Relaxed surfaces of Sr2AlGe3 (Pnma)

Miller indices refer to the conventional cell with roughly a = 7.1 Å, b = 4.4 Å, c = 19.1 Å. A slab's termination, or an adsorbate's site, needn't be the most stable one. Unless it was free, the lattice is the bulk crystal's, which may come from another functional.

A (114) slab (16 Al, 48 Ge and 32 Sr atoms), relaxed in PBEsol:
96
Lattice="8.3696 0 0 0.8815 24.2435 0 0 0 27.8029" pbc="T T F"
Ge 0.906 18.495 8.442
Ge 5.246 1.295 8.451
Ge 6.147 21.267 8.536
Sr 3.116 20.999 8.749
Sr 8.606 23.742 8.916
Sr 6.175 18.233 8.95
Ge 7.544 12.8 9.09
Sr 1.022 15.363 9.28
Ge 8.409 20.68 9.267
Ge 3.264 5.796 9.435
Ge 8.515 8.534 9.527
Ge 3.039 17.885 9.486
Al 5.298 23.472 9.474
Al 6.655 2.777 9.809
Sr 5.444 8.256 9.793
Al 6.015 14.596 9.771
Sr 1.769 11.203 9.887
Al 5.396 11.919 9.932
Sr 8.52 5.483 9.969
Ge 3.654 13.719 10.062
Sr 3 2.536 10.171
Ge 2.296 7.938 10.423
Ge 5.276 4.862 10.556
Ge 2.986 23.578 10.573
Ge 5.914 0.615 11.132
Ge 4.08 19.393 11.248
Ge 7.033 16.327 11.393
Sr 0.915 18.823 11.789
Sr 6.562 21.585 11.865
Ge 5.437 10.473 12.02
Sr 3.905 16.134 12.048
Ge 6.243 6.393 12.213
Ge 6.148 18.49 12.328
Al 3.097 21.618 12.308
Ge 0.796 3.422 12.404
Al 3.825 12.562 12.403
Al 3.72 0.214 12.454
Al 3.163 9.384 12.461
Sr 7.284 13.021 12.483
Ge 0.796 15.61 12.503
Sr 8.189 8.853 12.683
Sr 3.033 5.831 12.787
Ge 1.629 11.408 13.027
Sr 0.383 0.243 13.067
Sr 6.037 3.126 13.122
Ge 8.271 5.553 13.405
Ge 2.889 2.526 13.464
Ge 0.873 21.322 13.625
Ge 4.634 22.543 14.178
Ge 1.737 17.095 14.339
Ge 4.724 14.068 14.398
Sr 6.958 16.495 14.681
Sr 4.242 19.378 14.736
Ge 2.997 8.213 14.775
Sr 1.593 13.79 15.016
Sr 4.806 10.768 15.12
Ge 3.83 4.011 15.3
Sr 5.711 6.6 15.32
Al 1.463 10.237 15.342
Al 0.905 19.407 15.349
Al 0.801 7.059 15.4
Ge 3.83 16.199 15.399
Ge 6.847 1.131 15.475
Al 2.41 22.247 15.495
Ge 6.752 13.228 15.589
Sr 0.72 3.487 15.755
Ge 7.558 9.148 15.783
Sr 7.315 22.28 15.938
Sr 3.71 0.798 16.014
Ge 5.962 3.294 16.41
Ge 0.545 0.228 16.554
Ge 7.081 19.007 16.671
Ge 7.719 14.759 17.247
Ge 2.521 20.286 17.23
Ge 2.33 11.683 17.38
Sr 1.625 17.085 17.632
Ge 0.972 5.902 17.741
Sr 4.475 14.138 17.834
Al 7.599 7.702 17.871
Sr 2.857 8.418 17.916
Al 6.98 5.025 18.032
Sr 7.551 11.365 18.01
Al 6.34 16.844 17.994
Ge 1.587 1.736 18.317
Ge 4.48 11.087 18.276
Al 8.578 20.392 18.329
Ge 1.361 13.825 18.368
Sr 3.604 4.258 18.523
Ge 5.468 23.185 18.536
Ge 5.451 6.821 18.713
Sr 6.82 1.389 18.853
Sr 5.271 20.123 18.887
Sr 2.391 22.865 19.054
Ge 7.729 22.598 19.267
Ge 3.719 1.126 19.361
Ge 7.749 18.326 19.352

A (101) slab (8 Al, 24 Ge and 16 Sr atoms), relaxed in PBEsol:
48
Lattice="4.3997 0 0 0 20.3546 0 0 0 27.5538" pbc="T T F"
Sr 3.3 1.622 7.628
Ge 1.1 3.844 7.877
Sr 1.1 9.927 8.051
Ge 3.3 12.14 8.472
Ge 3.3 14.557 8.671
Sr 1.1 16.894 8.902
Ge 3.3 19.204 8.891
Ge 3.3 8.093 9.355
Al 1.1 20.205 9.841
Ge 1.1 2.462 9.863
Sr 3.3 5 10.019
Al 3.3 10.491 10.472
Al 1.1 7.754 10.623
Sr 1.1 13.049 10.612
Ge 3.3 15.472 11.016
Al 3.3 18.065 11.231
Ge 1.1 10.102 11.73
Sr 3.3 1.005 12.095
Ge 1.1 3.367 12.165
Ge 1.1 19.046 12.154
Ge 1.1 5.813 12.347
Ge 3.3 13.75 12.832
Sr 3.3 8.327 13.135
Sr 1.1 16.152 13.256
Sr 3.3 4.202 14.298
Sr 1.1 12.028 14.419
Ge 1.1 6.604 14.721
Ge 3.3 14.541 15.207
Ge 3.3 1.309 15.4
Ge 3.3 16.987 15.389
Sr 1.1 19.35 15.459
Ge 3.3 10.253 15.824
Al 1.1 2.29 16.323
Ge 1.1 4.882 16.538
Sr 3.3 7.306 16.942
Al 3.3 12.601 16.931
Al 1.1 9.863 17.082
Sr 1.1 15.355 17.535
Al 3.3 0.15 17.713
Ge 3.3 17.893 17.691
Ge 1.1 12.261 18.199
Ge 1.1 1.15 18.663
Sr 3.3 3.461 18.652
Ge 1.1 5.798 18.883
Ge 1.1 8.215 19.082
Sr 3.3 10.427 19.503
Ge 3.3 16.51 19.676
Sr 1.1 18.733 19.926

A (210) slab (16 Al, 48 Ge and 32 Sr atoms), relaxed in PBEsol:
96
Lattice="11.319 0 0 0 19.0688 0 0 0 25.4859" pbc="T T F"
Ge 7.71 13.388 7.703
Ge 2.05 15.215 7.703
Sr 10.957 13.177 8.035
Sr 5.298 15.427 8.035
Al 2.2 10.715 8.14
Al 7.859 17.889 8.14
Ge 11.12 10.121 8.203
Ge 5.46 18.482 8.203
Sr 5.64 11.097 8.469
Sr 11.3 17.507 8.469
Ge 5.986 3.604 8.609
Ge 0.327 5.93 8.609
Ge 2.923 13.169 8.571
Ge 8.583 15.434 8.571
Sr 9.228 3.696 8.872
Sr 3.569 5.838 8.872
Sr 3.501 1.632 8.993
Sr 9.16 7.902 8.993
Ge 9.214 0.593 9.142
Ge 3.555 8.941 9.142
Ge 1.06 3.752 9.413
Ge 6.72 5.782 9.413
Al 6.788 1.27 9.458
Al 1.129 8.265 9.458
Al 10.24 10.791 10.533
Ge 4.601 13.208 10.484
Ge 10.261 15.395 10.484
Al 4.58 17.812 10.533
Ge 7.749 10.173 10.795
Ge 2.09 18.43 10.795
Sr 7.749 13.285 10.926
Sr 2.09 15.318 10.926
Ge 2.601 3.604 11.392
Ge 8.261 5.93 11.392
Sr 2.28 11.018 11.353
Ge 10.895 13.161 11.373
Ge 5.236 15.442 11.373
Sr 7.94 17.586 11.353
Sr 11.24 1.52 11.491
Sr 5.58 8.014 11.491
Ge 5.703 0.648 11.845
Sr 5.8 3.72 11.796
Sr 0.14 5.815 11.796
Ge 0.043 8.886 11.845
Ge 8.999 3.7 12.168
Ge 3.34 5.834 12.168
Al 3.247 1.178 12.299
Al 8.907 8.356 12.299
Al 6.891 10.712 13.187
Al 1.231 17.891 13.187
Ge 1.139 13.235 13.318
Ge 6.798 15.369 13.318
Ge 4.435 10.183 13.641
Ge 10.095 18.421 13.641
Sr 4.338 13.254 13.689
Sr 9.998 15.349 13.689
Sr 10.218 11.054 13.995
Sr 4.558 17.549 13.995
Sr 7.858 1.483 14.132
Ge 10.562 3.627 14.112
Ge 4.903 5.907 14.112
Sr 2.198 8.051 14.132
Ge 7.537 13.139 14.094
Ge 1.877 15.465 14.094
Sr 2.389 3.75 14.56
Sr 8.048 5.784 14.56
Ge 2.389 0.639 14.691
Ge 8.048 8.896 14.691
Al 11.218 1.257 14.953
Ge 5.537 3.674 15.002
Ge 11.196 5.861 15.002
Al 5.558 8.278 14.953
Al 3.35 10.804 16.027
Al 9.009 17.799 16.027
Ge 9.078 13.287 16.073
Ge 3.418 15.317 16.073
Ge 0.924 10.128 16.343
Ge 6.583 18.476 16.343
Sr 6.637 11.167 16.493
Sr 0.978 17.437 16.493
Sr 0.91 13.231 16.613
Sr 6.569 15.373 16.613
Ge 7.215 3.634 16.915
Ge 1.555 5.9 16.915
Ge 4.152 13.139 16.877
Ge 9.812 15.464 16.877
Sr 4.498 1.562 17.017
Sr 10.157 7.972 17.017
Ge 10.337 0.587 17.283
Al 7.938 1.18 17.346
Al 2.279 8.354 17.346
Ge 4.678 8.948 17.283
Sr 10.5 3.642 17.451
Sr 4.84 5.892 17.451
Ge 2.428 3.854 17.782
Ge 8.088 5.68 17.782

A (001) slab (4 Al, 12 Ge and 8 Sr atoms), relaxed in PBEsol with the first 12 atoms held:
24
Lattice="4.3997 0 0 0 7.1199 0 0 0 32.3674" pbc="T T F"
Ge 3.3 2.729 12.803
Ge 3.3 0.241 12.863
Sr 1.1 5.041 12.968
Sr 1.1 1.481 14.969
Ge 3.3 3.801 15.073
Ge 3.3 6.289 15.133
Sr 1.1 4.754 17.234
Al 3.3 0.257 17.534
Ge 1.1 1.545 18.07
Ge 3.3 5.575 19.401
Al 1.1 6.863 19.937
Sr 3.3 2.366 20.236
Sr 3.3 5.916 7.911
Al 1.1 3.249 8.161
Ge 3.3 1.986 8.36
Ge 1.1 5.142 9.908
Al 3.3 3.749 10.36
Sr 1.1 1.173 10.775
Ge 1.1 0.772 22.387
Ge 1.1 3.262 22.427
Sr 3.3 5.567 22.462
Ge 1.1 6.741 24.614
Sr 3.3 1.967 24.666
Ge 1.1 4.283 24.706

A (101) slab (8 Al, 24 Ge and 16 Sr atoms), relaxed in PBEsol:
48
Lattice="4.3997 0 0 0 20.3546 0 0 0 30.851" pbc="T T F"
Ge 3.3 11.404 7.75
Sr 1.1 13.587 8.161
Sr 1.1 9.644 9.363
Ge 3.3 12.087 10.089
Ge 3.3 14.624 10.3
Sr 1.1 17.037 10.796
Ge 3.3 7.919 10.912
Ge 3.3 19.348 10.89
Al 1.1 0.143 11.405
Ge 1.1 2.673 11.493
Sr 3.3 4.945 11.79
Al 3.3 10.285 11.98
Sr 1.1 13.035 12.196
Al 1.1 7.76 12.276
Ge 3.3 15.452 12.696
Al 3.3 17.995 13.126
Ge 1.1 10.125 13.326
Ge 1.1 19.089 13.716
Sr 3.3 1.049 13.77
Ge 1.1 3.382 13.844
Ge 1.1 5.862 14.064
Ge 3.3 13.641 14.432
Sr 3.3 8.361 14.781
Sr 1.1 16.066 14.905
Sr 3.3 4.288 15.946
Sr 1.1 11.994 16.07
Ge 1.1 6.714 16.419
Ge 3.3 14.493 16.787
Ge 3.3 16.972 17.007
Ge 3.3 1.266 17.135
Sr 1.1 19.306 17.081
Ge 3.3 10.23 17.525
Al 1.1 2.36 17.725
Ge 1.1 4.902 18.155
Al 3.3 12.594 18.575
Sr 3.3 7.32 18.655
Al 1.1 10.07 18.871
Sr 1.1 15.409 19.061
Ge 3.3 17.682 19.358
Al 3.3 20.212 19.446
Ge 1.1 12.435 19.939
Ge 1.1 1.007 19.961
Sr 3.3 3.318 20.055
Ge 1.1 5.73 20.551
Ge 1.1 8.267 20.762
Sr 3.3 10.71 21.488
Sr 3.3 6.767 22.69
Ge 1.1 8.951 23.101

A (101) slab (12 Al, 36 Ge and 24 Sr atoms), relaxed in PBEsol:
72
Lattice="4.3997 0 0 0 20.3546 0 0 0 37.5211" pbc="T T F"
Ge 3.3 11.377 7.752
Sr 1.1 13.563 8.139
Sr 1.1 9.634 9.379
Ge 3.3 12.078 10.084
Ge 3.3 14.622 10.265
Sr 1.1 17.051 10.753
Ge 3.3 19.373 10.838
Ge 3.3 7.921 10.942
Al 1.1 0.154 11.409
Ge 1.1 2.688 11.498
Sr 3.3 4.952 11.803
Al 3.3 10.291 11.996
Sr 1.1 13.055 12.17
Al 1.1 7.777 12.313
Ge 3.3 15.478 12.652
Al 3.3 18.027 13.068
Ge 1.1 10.151 13.349
Ge 1.1 19.099 13.729
Sr 3.3 1.07 13.761
Ge 1.1 3.396 13.852
Ge 1.1 5.865 14.094
Ge 3.3 13.684 14.403
Sr 3.3 8.38 14.82
Sr 1.1 16.094 14.861
Sr 3.3 4.242 16.012
Sr 1.1 12.027 16.052
Ge 1.1 6.678 16.446
Ge 3.3 14.53 16.75
Ge 3.3 17.031 16.966
Ge 3.3 1.333 17.105
Sr 1.1 19.387 17.091
Ge 3.3 10.284 17.561
Al 1.1 2.297 18.076
Ge 1.1 4.922 18.233
Al 3.3 12.663 18.595
Sr 3.3 7.38 18.655
Al 1.1 10.182 18.926
Sr 1.1 15.465 18.866
Ge 3.3 17.923 19.288
Al 3.3 0.194 19.445
Ge 1.1 12.561 19.96
Ge 1.1 1.157 20.416
Sr 3.3 3.458 20.43
Ge 1.1 5.814 20.555
Ge 1.1 8.316 20.771
Ge 3.3 16.167 21.075
Sr 3.3 10.818 21.469
Sr 1.1 18.603 21.509
Sr 3.3 6.751 22.66
Sr 1.1 14.465 22.702
Ge 1.1 9.161 23.118
Ge 3.3 16.98 23.427
Ge 3.3 19.449 23.669
Sr 1.1 1.421 23.76
Ge 3.3 3.746 23.792
Ge 3.3 12.695 24.172
Al 1.1 4.818 24.453
Ge 1.1 7.367 24.869
Al 3.3 15.068 25.208
Sr 3.3 9.79 25.351
Al 1.1 12.554 25.525
Sr 1.1 17.893 25.718
Ge 3.3 20.157 26.023
Al 3.3 2.336 26.112
Ge 1.1 14.925 26.579
Ge 1.1 3.472 26.683
Sr 3.3 5.794 26.768
Ge 1.1 8.224 27.256
Ge 1.1 10.767 27.437
Sr 3.3 13.211 28.142
Sr 3.3 9.282 29.383
Ge 1.1 11.468 29.769

A (114) slab (16 Al, 48 Ge and 32 Sr atoms), relaxed in PBEsol:
96
Lattice="8.3696 0 0 0.8815 24.2435 0 0 0 26.5479" pbc="T T F"
Ge 0.91 3.583 7.79
Ge 6.191 6.459 7.877
Ge 1.121 11.739 7.957
Sr 3.165 6.093 8.13
Sr 6.184 3.377 8.302
Sr 8.553 8.832 8.276
Ge 8.419 22.059 8.448
Sr 1.021 0.4 8.614
Ge 8.453 5.769 8.621
Ge 3.048 2.943 8.812
Ge 4.192 15.026 8.786
Ge 1.073 17.713 8.885
Al 5.342 8.507 9.061
Al 6.873 23.841 9.117
Sr 1.051 14.636 9.225
Sr 6.362 17.504 9.177
Al 7.519 11.847 9.326
Sr 2.625 20.437 9.252
Al 6.279 21.162 9.301
Ge 4.518 22.946 9.425
Sr 3.855 11.753 9.487
Ge 3.217 17.162 9.805
Ge 2.978 8.64 9.936
Ge 6.191 14.049 9.872
Ge 7.03 1.352 10.689
Ge 4.031 4.37 10.655
Ge 6.8 9.793 10.677
Sr 0.911 3.836 11.136
Sr 6.575 6.56 11.295
Sr 3.895 1.144 11.37
Ge 6.324 19.72 11.398
Ge 6.138 3.489 11.645
Ge 7.16 15.549 11.565
Al 3.122 6.628 11.67
Ge 0.794 0.617 11.83
Ge 1.657 12.645 11.813
Al 4.045 18.636 11.846
Al 4.693 21.799 11.769
Sr 8.157 22.289 11.844
Al 4.576 9.46 11.877
Sr 0.703 18.075 12.044
Sr 3.932 15.057 12.153
Sr 1.25 9.499 12.424
Ge 2.49 20.655 12.398
Sr 6.89 12.35 12.551
Ge 0.805 14.779 12.799
Ge 3.746 11.771 12.878
Ge 0.903 6.338 12.965
Ge 4.604 7.53 13.583
Ge 1.761 2.096 13.669
Ge 5.584 23.332 13.749
Sr 6.986 1.517 13.997
Sr 4.257 4.368 14.124
Ge 3.898 17.455 14.15
Sr 2.457 23.054 14.394
Sr 5.686 20.035 14.503
Ge 3.85 1.222 14.735
Al 0.931 4.408 14.671
Ge 4.713 13.251 14.718
Sr 6.601 15.822 14.704
Al 2.344 19.475 14.702
Al 1.696 16.312 14.779
Al 2.385 7.239 14.878
Ge 7.739 10.378 14.903
Ge 7.598 22.562 14.983
Ge 8.435 18.391 15.15
Sr 1.613 12.724 15.178
Sr 7.301 7.307 15.253
Sr 4.596 10.031 15.412
Ge 7.077 4.075 15.871
Ge 1.476 9.497 15.893
Ge 6.847 12.516 15.858
Ge 2.529 5.228 16.612
Ge 3.171 20.949 16.743
Ge 8.567 24.062 16.676
Sr 1.652 2.114 17.061
Ge 1.871 15.165 17.123
Al 6.357 2.02 17.222
Al 8.479 16.949 17.247
Sr 3.764 17.674 17.296
Sr 5.338 23.475 17.323
Al 7.885 14.269 17.431
Sr 8.396 20.607 17.371
Al 8.535 5.36 17.487
Ge 2.459 10.924 17.736
Ge 5.316 20.397 17.663
Ge 2.197 23.085 17.762
Ge 5.424 8.098 17.927
Sr 4.486 13.467 17.933
Ge 6.339 16.052 18.1
Sr 7.692 10.49 18.246
Sr 5.324 5.035 18.272
Sr 2.342 7.774 18.418
Ge 4.386 2.128 18.59
Ge 7.686 7.408 18.671
Ge 4.597 10.284 18.758

A (115) slab (16 Al, 48 Ge and 32 Sr atoms), relaxed in PBEsol with the first 46 atoms held:
96
Lattice="8.3696 0 0 3.1943 26.7174 0 0 0 26.6254" pbc="T T F"
Ge 3.096 5.802 11.294
Ge 7.674 12.97 11.423
Sr 2.75 2.598 11.473
Ge 8.437 8.69 11.506
Ge 9.379 18.901 11.473
Ge 5.487 26.156 11.599
Sr 8.335 5.42 11.832
Ge 6.351 21.874 11.769
Sr 5.307 8.159 11.898
Al 5.422 11.751 11.9
Sr 9.53 15.525 11.913
Sr 2.034 11.193 12.041
Al 6.141 14.966 12.054
Sr 6.257 18.558 12.056
Sr 3.228 21.297 12.122
Ge 5.213 4.843 12.185
Ge 6.077 0.561 12.355
Ge 3.127 18.028 12.449
Ge 2.184 7.817 12.481
Ge 3.889 13.747 12.531
Sr 8.814 24.12 12.481
Ge 8.468 20.915 12.66
Al 5.426 23.988 13.043
Al 3.825 0.107 13.583
Ge 0.783 3.181 13.965
Ge 5.362 10.349 14.094
Ge 7.067 16.279 14.144
Sr 3.631 26.694 14.144
Ge 6.124 6.068 14.177
Ge 3.174 23.534 14.27
Ge 4.038 19.253 14.44
Sr 6.023 2.798 14.503
Sr 2.994 5.537 14.569
Al 3.11 9.13 14.571
Sr 7.217 12.903 14.584
Sr 8.091 8.571 14.713
Al 3.829 12.345 14.726
Sr 3.944 15.937 14.728
Sr 9.285 18.676 14.794
Ge 2.9 2.221 14.856
Ge 6.959 24.657 15.026
Ge 9.184 15.406 15.12
Ge 8.241 5.195 15.153
Ge 1.577 11.126 15.203
Sr 6.501 21.498 15.153
Ge 6.155 18.294 15.332
Al 6.641 2.34 8.266
Ge 5.464 8.452 8.652
Ge 9.823 15.619 8.658
Ge 3.271 21.402 8.781
Ge 4.323 1.992 8.886
Ge 2.368 11.182 8.864
Sr 5.418 5.244 8.994
Sr 2.321 8.07 9.112
Sr 7.67 10.847 9.169
Sr 3.346 18.153 9.219
Ge 8.603 24.323 9.168
Sr 8.535 21.196 9.286
Sr 4.036 13.833 9.415
Al 7.676 14.607 9.415
Sr 5.562 23.898 9.446
Ge 7.567 7.499 9.504
Al 8.304 17.354 9.559
Ge 8.333 3.095 9.737
Ge 5.402 20.669 9.748
Ge 4.488 10.483 9.759
Ge 5.957 16.375 9.842
Ge 10.826 23.53 9.787
Sr 11.107 26.585 10.044
Al 7.791 26.536 10.344
Al 6.033 2.624 10.896
Al 3.218 21.472 15.73
Al 4.654 24.277 16.281
Sr 9.708 24.229 16.582
Ge 6.794 0.566 16.839
Ge 3.294 7.721 16.783
Ge 3.849 3.426 16.877
Ge 4.763 13.612 16.866
Ge 9.287 21.001 16.888
Al 0.947 6.741 17.067
Ge 10.054 16.597 17.121
Sr 3.689 0.198 17.18
Al 1.576 9.489 17.21
Sr 5.215 10.262 17.211
Sr 0.717 2.9 17.339
Sr 5.905 5.943 17.407
Sr 9.95 13.249 17.457
Sr 6.93 16.026 17.514
Ge 3.843 26.49 17.457
Sr 3.833 18.852 17.632
Ge 4.928 22.104 17.739
Ge 5.98 2.694 17.844
Ge 6.883 12.913 17.761
Ge 7.798 8.477 17.967
Ge 3.787 15.644 17.974
Al 2.61 21.756 18.359

A (011) slab (12 Al, 36 Ge and 24 Sr atoms), relaxed in PBEsol:
72
Lattice="7.1199 0 0 0 19.5698 0 0 0 27.8112" pbc="T T F"
Sr 1.437 6.377 7.753
Sr 2.123 16.162 7.753
Ge 1.49 9.344 8.345
Ge 2.07 19.129 8.345
Sr 4.74 8.694 8.425
Sr 5.94 18.479 8.425
Al 3.536 1.366 9.079
Al 0.024 11.151 9.079
Ge 0.202 3.768 9.243
Ge 3.358 13.553 9.243
Ge 2.679 3.767 9.262
Ge 0.881 13.552 9.262
Ge 3.797 5.95 9.702
Ge 6.883 15.735 9.702
Ge 6.291 6.007 9.775
Ge 4.389 15.792 9.775
Al 0.326 8.354 10.414
Al 3.234 18.139 10.414
Ge 5.036 0.399 10.9
Ge 5.643 10.184 10.9
Sr 1.048 1.195 11.139
Sr 2.512 10.98 11.139
Sr 5.006 3.457 11.459
Sr 5.674 13.242 11.459
Sr 1.466 5.367 11.957
Sr 2.094 15.152 11.957
Sr 4.752 7.536 12.444
Sr 5.927 17.321 12.444
Ge 1.594 8.375 12.716
Ge 1.966 18.16 12.716
Al 3.765 0.394 13.152
Al 6.914 10.179 13.152
Ge 2.701 2.749 13.664
Ge 0.208 2.85 13.689
Ge 0.859 12.534 13.664
Ge 3.352 12.635 13.689
Ge 3.768 4.957 14.122
Ge 6.261 5.057 14.147
Ge 6.912 14.742 14.122
Ge 4.419 14.842 14.147
Al 0.206 7.412 14.659
Al 3.354 17.197 14.659
Ge 5.526 9.216 15.095
Ge 5.154 19.001 15.095
Sr 1.192 0.27 15.367
Sr 2.367 10.055 15.367
Sr 5.026 2.439 15.854
Sr 5.654 12.224 15.854
Sr 1.446 4.35 16.352
Sr 2.114 14.134 16.352
Sr 4.608 6.612 16.672
Sr 6.072 16.397 16.672
Ge 1.477 7.408 16.911
Ge 2.083 17.192 16.911
Al 6.794 9.237 17.397
Al 3.886 19.022 17.397
Ge 2.731 1.799 18.037
Ge 0.829 11.584 18.037
Ge 0.237 1.857 18.109
Ge 3.323 11.642 18.109
Ge 6.239 4.04 18.55
Ge 4.441 13.825 18.55
Ge 3.762 4.038 18.568
Ge 6.918 13.823 18.568
Al 7.096 6.441 18.732
Al 3.584 16.226 18.732
Sr 2.38 8.897 19.386
Sr 1.18 18.682 19.386
Ge 5.63 8.247 19.466
Ge 5.05 18.032 19.466
Sr 4.996 1.429 20.058
Sr 5.683 11.214 20.058

A (211) slab (16 Al, 48 Ge and 32 Sr atoms), relaxed in PBEsol:
96
Lattice="11.319 0 0 3.4202 19.2686 0 0 0 27.5541" pbc="T T F"
Ge 9.339 0.079 8.736
Ge 9.493 4.256 8.772
Sr 6.933 2.084 8.986
Sr 1.379 4.451 9.124
Ge 3.778 6.477 9.169
Ge 11.194 13.893 9.35
Sr 6.978 6.316 9.427
Ge 3.274 10.655 9.358
Al 5.669 11.224 9.404
Sr 3.098 13.7 9.635
Ge 5.553 15.692 9.555
Al 10.294 2.091 9.683
Ge 4.461 4.156 9.662
Sr 12.612 8.409 9.834
Sr 9.094 11.561 9.795
Ge 10.16 6.32 9.941
Sr 8.741 15.839 9.976
Ge 7.013 9.334 10.164
Ge 6.383 13.568 10.214
Al 11.236 18.171 10.268
Al 4.584 8.635 10.36
Ge 8.809 18.92 10.408
Sr 3.53 17.872 10.542
Ge 11.983 15.762 10.583
Ge 9.163 0.702 11.56
Sr 3.405 1.751 11.575
Ge 6.001 3.739 11.598
Al 2.373 10.996 11.757
Ge 11.675 6.076 11.901
Sr 9.167 3.948 12.044
Ge 11.193 10.345 11.955
Al 6.653 1.18 12.142
Ge 8.051 13.377 12.112
Ge 1.051 3.717 12.302
Sr 3.535 5.859 12.301
Sr 9.005 8.112 12.347
Ge 13.712 15.562 12.385
Sr 5.714 11.104 12.621
Sr 11.188 13.385 12.561
Ge 6.707 5.877 12.673
Al 8.067 18.022 12.734
Ge 3.474 8.919 12.792
Sr 5.546 15.419 12.792
Ge 3.037 13.205 12.935
Ge 5.526 18.521 13.103
Al 12.341 8.334 13.168
Ge 8.72 15.513 13.243
Sr 11.428 17.565 13.537
Sr 11.21 1.306 14.017
Ge 2.599 3.358 14.311
Al 10.297 10.537 14.386
Ge 5.793 0.35 14.451
Ge 8.282 5.666 14.619
Al 3.252 0.849 14.821
Sr 5.773 3.452 14.762
Ge 7.845 9.953 14.762
Sr 5.605 7.768 14.933
Ge 4.612 12.994 14.881
Sr 11.45 5.486 14.993
Ge 8.926 3.309 15.169
Sr 2.314 10.759 15.208
Sr 7.784 13.012 15.253
Ge 10.268 15.154 15.252
Ge 3.268 5.494 15.442
Al 4.666 17.691 15.412
Sr 13.471 14.923 15.51
Ge 11.445 8.526 15.599
Ge 10.963 12.795 15.653
Al 8.946 7.875 15.797
Ge 5.318 15.132 15.956
Sr 7.914 17.12 15.979
Ge 13.476 18.169 15.994
Sr 7.789 0.999 17.012
Ge 10.655 3.109 16.971
Ge 5.93 19.22 17.146
Al 6.735 10.236 17.194
Al 11.402 0.7 17.286
Ge 4.936 5.303 17.34
Ge 4.306 9.537 17.39
Sr 2.578 3.032 17.578
Ge 12.478 12.552 17.613
Sr 10.026 10.462 17.72
Sr 2.225 7.31 17.759
Sr 8.221 5.171 17.919
Ge 6.858 14.715 17.892
Al 12.344 16.78 17.871
Ge 5.766 3.179 17.999
Sr 4.341 12.555 18.127
Ge 11.444 4.978 18.205
Al 5.65 7.647 18.15
Ge 8.045 8.216 18.196
Ge 7.541 12.394 18.385
Sr 9.94 14.42 18.43
Sr 4.386 16.788 18.568
Ge 13.145 14.615 18.782
Ge 13.299 18.792 18.818

A (111) slab (12 Al, 36 Ge and 24 Sr atoms), relaxed in PBEsol:
72
Lattice="8.3696 0 0 2.3128 19.4326 0 0 0 26.3912" pbc="T T F"
Ge 6.14 6.246 8.126
Sr 10.109 18.312 8.092
Sr 3.022 6.185 8.466
Ge 7.746 15.887 8.451
Sr 4.864 11.266 8.564
Al 6.912 18.297 8.751
Sr 4.727 15.702 9.015
Ge 0.858 3.789 9.222
Ge 8.259 6.138 9.171
Al 1.55 11.007 9.155
Ge 3.05 9.096 9.477
Ge 4.544 18.721 9.471
Ge 2.538 13.351 9.573
Ge 9.93 15.638 9.552
Ge 6.053 0.586 9.737
Ge 7.599 10.387 9.775
Sr 6.091 3.629 9.865
Al 9.139 8.385 10.27
Sr 7.746 13.405 10.448
Ge 2.889 3.433 10.561
Al 3.785 0.931 10.715
Sr 5.843 7.974 10.764
Ge 4.57 13.117 11.078
Sr 0.5 1.208 11.309
Ge 3.888 5.522 11.455
Sr 8.004 17.471 11.68
Al 4.559 17.714 11.879
Ge 5.508 15.23 12.063
Sr 0.7 5.374 12.202
Sr 2.631 10.761 12.249
Al 7.582 10.424 12.378
Sr 2.383 14.949 12.683
Ge 5.898 5.376 12.927
Ge 9.032 8.364 12.899
Ge 6.853 3.093 12.98
Ge 3.673 0 13.165
Ge 2.383 17.991 13.226
Ge 7.574 14.898 13.411
Ge 5.394 9.627 13.492
Ge 8.529 12.615 13.464
Sr 3.674 3.042 13.708
Al 6.845 7.567 14.013
Sr 3.425 7.229 14.142
Sr 5.356 12.617 14.189
Ge 0.549 2.761 14.329
Al 1.498 0.277 14.512
Sr 6.422 0.52 14.711
Ge 2.169 12.469 14.937
Sr 5.557 16.783 15.082
Ge 1.487 4.874 15.314
Sr 8.583 10.017 15.627
Al 2.272 17.06 15.676
Ge 3.168 14.558 15.83
Sr 6.68 4.586 15.943
Al 5.288 9.606 16.121
Sr 8.336 14.362 16.527
Ge 6.827 7.604 16.616
Ge 8.373 17.405 16.654
Ge 4.496 2.353 16.839
Ge 3.519 4.64 16.818
Ge 3.007 8.895 16.914
Ge 3.825 18.703 16.92
Al 4.507 6.984 17.237
Ge 6.167 11.853 17.22
Ge 5.199 14.202 17.169
Sr 1.33 2.289 17.376
Al 9.827 19.127 17.64
Sr 1.193 6.725 17.827
Ge 6.68 2.104 17.94
Sr 3.034 11.806 17.925
Ge 8.287 11.745 18.265
Sr 6.63 19.111 18.299
